Relaxed crystal structures

LiVSiO5 (P21/m), relaxed in r2SCAN:
{"group": "P2_1/m", "cell": {"a": 4.615, "b": 6.165, "c": 6.34, "beta": 93.9}, "sites": [["Li", "2a", 0, 0, 0], ["V", "2e", 0.3978, 0.25, 0.7468], ["Si", "2e", 0.5159, 0.25, 0.2454], ["O", "2e", 0.2718, 0.25, 0.0493], ["O", "2e", 0.3553, 0.25, 0.4662], ["O", "2e", 0.7418, 0.25, 0.7988], ["O", "4f", 0.2775, 0.5355, 0.7657]]}

Li8Sb2O8(O2) (P-1), relaxed in r2SCAN:
{"group": "P-1", "cell": {"a": 5.076, "b": 5.945, "c": 6.793, "alpha": 99.36, "beta": 102.19, "gamma": 74.29}, "sites": [["Sb", "2i", 0.3029, 0.9388, 0.1194], ["Li", "2i", 0.2947, 0.4409, 0.0672], ["Li", "2i", 0.9243, 0.838, 0.363], ["Li", "2i", 0.8512, 0.3567, 0.2805], ["Li", "2i", 0.5603, 0.7422, 0.4967], ["O", "2i", 0.9957, 0.7768, 0.9905], ["O", "2i", 0.577, 0.1358, 0.1643], ["O", "2i", 0.5588, 0.6498, 0.1926], ["O", "2i", 0.2093, 0.0165, 0.3847], ["O", "2i", 0.1038, 0.5262, 0.4446]]}

Li8Sb2O8(O2) (P-1), relaxed in r2SCAN:
{"group": "P-1", "cell": {"a": 5.157, "b": 6.295, "c": 6.686, "alpha": 102.05, "beta": 105.37, "gamma": 65.72}, "sites": [["Sb", "2i", 0.3151, 0.95, 0.1187], ["Li", "2i", 0.3032, 0.4722, 0.1111], ["Li", "2i", 0.9306, 0.8534, 0.3368], ["Li", "2i", 0.8274, 0.3524, 0.3044], ["Li", "2i", 0.537, 0.7618, 0.4947], ["O", "2i", 0.0365, 0.7825, 0.0107], ["O", "2i", 0.5722, 0.1325, 0.1691], ["O", "2i", 0.6324, 0.6663, 0.1989], ["O", "2i", 0.1932, 0.0639, 0.384], ["O", "2i", 0.3394, 0.5461, 0.4456]]}

Li8Sb2O8(O2) (P-1), relaxed in r2SCAN:
{"group": "P-1", "cell": {"a": 5.146, "b": 5.159, "c": 8.043, "alpha": 109.04, "beta": 101.01, "gamma": 103.22}, "sites": [["Sb", "2i", 0.3151, 0.121, 0.1169], ["Li", "2i", 0.3624, 0.2518, 0.7589], ["Li", "2i", 0.7489, 0.1381, 0.591], ["Li", "2i", 0.9257, 0.2569, 0.3168], ["Li", "1h", 0.5, 0.5, 0.5], ["Li", "1c", 0, 0.5, 0], ["O", "2i", 0.9395, 0.8919, 0.1181], ["O", "2i", 0.6465, 0.2661, 0.0385], ["O", "2i", 0.5409, 0.1144, 0.3359], ["O", "2i", 0.2775, 0.4856, 0.2569], ["O", "2i", 0.0865, 0.1568, 0.5252]]}

Li8Sb2O8(O2) (Pc), relaxed in r2SCAN:
{"group": "Pc", "cell": {"a": 23.387, "b": 6.091, "c": 5.158, "beta": 93.85}, "sites": [["Sb", "2a", 0, 0.1432, 0.25], ["Sb", "2a", 0.2069, 0.1436, -0.0079], ["Sb", "2a", 0.4143, 0.1436, 0.733], ["Sb", "2a", 0.6214, 0.1434, 0.4754], ["Li", "2a", -0.0028, 0.6099, 0.2524], ["Li", "2a", 0.2069, 0.6106, -0.008], ["Li", "2a", 0.4142, 0.6107, 0.7332], ["Li", "2a", 0.6231, 0.6097, 0.4719], ["Li", "2a", 0.1034, 0.8517, 0.1209], ["Li", "2a", 0.1029, 0.4301, 0.1201], ["Li", "2a", 0.3105, 0.853, 0.8627], ["Li", "2a", 0.3105, 0.4286, 0.8624], ["Li", "2a", 0.5178, 0.8521, 0.6048], ["Li", "2a", 0.5181, 0.4304, 0.6039], ["Li", "2a", 0.7281, 0.8647, 0.3334], ["Li", "2a", 0.7253, 0.3921, 0.3365], ["Li", "2a", 0.808, 0.1254, 0.1968], ["Li", "2a", 0.8074, 0.6256, 0.1911], ["Li", "2a", 0.8904, 0.1336, 0.8938], ["Li", "2a", 0.8919, 0.6124, 0.8808], ["O", "2a", 0.046, 0.1016, 0.9378], ["O", "2a", 0.9535, 0.105, 0.5626], ["O", "2a", 0.0505, 0.3614, 0.4124], ["O", "2a", 0.9481, 0.3576, 0.0888], ["O", "2a", 0.2533, 0.1021, 0.6799], ["O", "2a", 0.1606, 0.1021, 0.3044], ["O", "2a", 0.2578, 0.3607, 0.1552], ["O", "2a", 0.1561, 0.3607, 0.8287], ["O", "2a", 0.4607, 0.102, 0.4208], ["O", "2a", 0.3679, 0.1022, 0.0453], ["O", "2a", 0.4652, 0.3607, 0.8962], ["O", "2a", 0.3634, 0.3607, 0.5698], ["O", "2a", 0.6685, 0.1042, 0.1641], ["O", "2a", 0.5754, 0.1014, 0.7881], ["O", "2a", 0.6724, 0.3592, 0.6376], ["O", "2a", 0.5706, 0.3603, 0.3119], ["O", "2a", 0.7771, 0.1247, 0.5213], ["O", "2a", 0.774, 0.6247, 0.5191], ["O", "2a", 0.8429, 0.1245, 0.5415], ["O", "2a", 0.8395, 0.625, 0.5392]]}
